Relaxed structures from a DFT study of the aqueous cleavage of the Zr-O bond of Zr(OH)3-OSi(OH)3 (a cluster model of a silicate of Zr) by HCl; 3 further explicit waters, its parts already together

They can include metastable forms and fragments. Learned potentials proposed many of the starting structures.

The reactants' complex (1 Cl, 13 H, 10 O, 1 Si and 1 Zr atoms, singlet), relaxed in B3LYP-D4 in a continuum of water:
26
pbc="F F F"
O 1.788 -2.87 0.185
Si 1.815 -1.48 1.057
O 2.92 -0.409 0.485
O 2.331 -1.989 2.529
O 0.353 -0.794 1.105
Zr -1.24 0.361 0.835
O -0.905 1.796 2.18
O -2.656 -0.63 1.791
O -1.517 -0.775 -1.123
Cl 0.738 -2.135 -2.67
O 1.867 0.631 -1.851
O -3.008 1.501 -0.142
O -0.206 1.761 -0.642
H 1.466 -2.769 -0.74
H 2.668 0.06 -0.344
H 2.42 -1.333 3.235
H -0.263 2.519 2.135
H -3.619 -0.688 1.83
H -2.125 -0.422 -1.792
H 1.561 -0.211 -2.271
H -3.796 1.663 0.403
H 2.361 1.112 -2.532
H -0.775 -1.22 -1.617
H -2.831 2.325 -0.624
H 0.081 2.614 -0.281
H 0.575 1.383 -1.141

The products' complex (1 Cl, 13 H, 10 O, 1 Si and 1 Zr atoms, singlet), relaxed in B3LYP-D4 in a continuum of water:
26
pbc="F F F"
O -0.42 -4.037 1.915
Si -0.336 -2.472 1.456
O 1.148 -2.3 0.813
O -0.641 -1.487 2.71
O -1.496 -2.096 0.324
Zr 0.383 1.688 0.317
O 1.935 2.848 0.668
O 0.1 1 2.208
O 0.3 2.273 -1.927
Cl -1.283 3.62 0.419
O 0.838 -0.002 -3.258
O -1.579 0.573 -0.191
O 1.28 0.033 -0.434
H -1.214 -4.354 2.371
H 1.285 -1.429 0.334
H -0.395 -0.522 2.581
H 2.168 3.738 0.961
H 0.588 1.377 2.954
H 0.433 1.523 -2.563
H 0.103 -0.519 -3.624
H -1.612 -0.407 -0.043
H 1.527 -0.017 -3.941
H -0.434 2.811 -2.261
H -2.428 0.933 0.109
H -1.491 -2.592 -0.511
H 1.239 -0.183 -1.386

An intermediate (1 Cl, 13 H, 10 O, 1 Si and 1 Zr atoms, singlet), relaxed in B3LYP-D4 in a continuum of water:
26
pbc="F F F"
O -1.016 0.134 -3.498
Si -0.765 -0.394 -1.964
O -2.173 -0.99 -1.31
O 0.328 -1.594 -2.175
O -0.285 0.739 -0.941
Zr 0.698 1.932 0.354
O -0.504 0.776 1.945
O -0.586 3.441 0.45
O 2.01 2.763 -0.883
Cl 1.961 2.61 2.495
O 2.117 0.117 0.567
O 0.988 -2.301 0.416
O -1.515 -1.609 1.289
H -1.649 0.854 -3.637
H -2.639 -1.687 -1.798
H 0.664 -1.989 -1.338
H -0.147 0.725 2.845
H -1.372 3.642 0.976
H 2.844 2.46 -1.266
H -0.902 -0.116 1.741
H 1.742 -0.808 0.557
H 2.77 0.144 1.283
H 0.115 -2.249 0.873
H 1.432 -3.096 0.746
H -2.17 -2.036 1.861
H -1.947 -1.47 0.413

An intermediate (1 Cl, 13 H, 10 O, 1 Si and 1 Zr atoms, singlet), relaxed in B3LYP-D4 in a continuum of water:
26
pbc="F F F"
O 0.255 -2.601 1.538
Si -0.199 -2.313 0.009
O 0.402 -3.453 -0.997
O -1.8 -2.337 -0.265
O 0.373 -0.783 -0.353
Zr 1.163 1.028 0.923
O 1.312 -0.369 2.387
O 1.798 2.597 1.848
O -0.846 1.39 1.048
Cl 3.445 0.436 -0.087
O -2.699 0.195 -0.42
O 0.972 2.135 -1.112
O -0.809 0.513 -2.342
H 0.676 -1.818 2.005
H 1.312 -3.754 -0.855
H -2.262 -1.457 -0.274
H 2.068 -0.444 2.988
H 2.165 3.382 2.268
H -1.141 2.23 1.429
H 0.013 -0.404 -1.207
H -3.597 0.501 -0.227
H -2.081 0.692 0.195
H -0.931 0.211 -3.254
H 0.313 1.709 -1.715
H -1.689 0.475 -1.896
H 1.785 2.24 -1.632
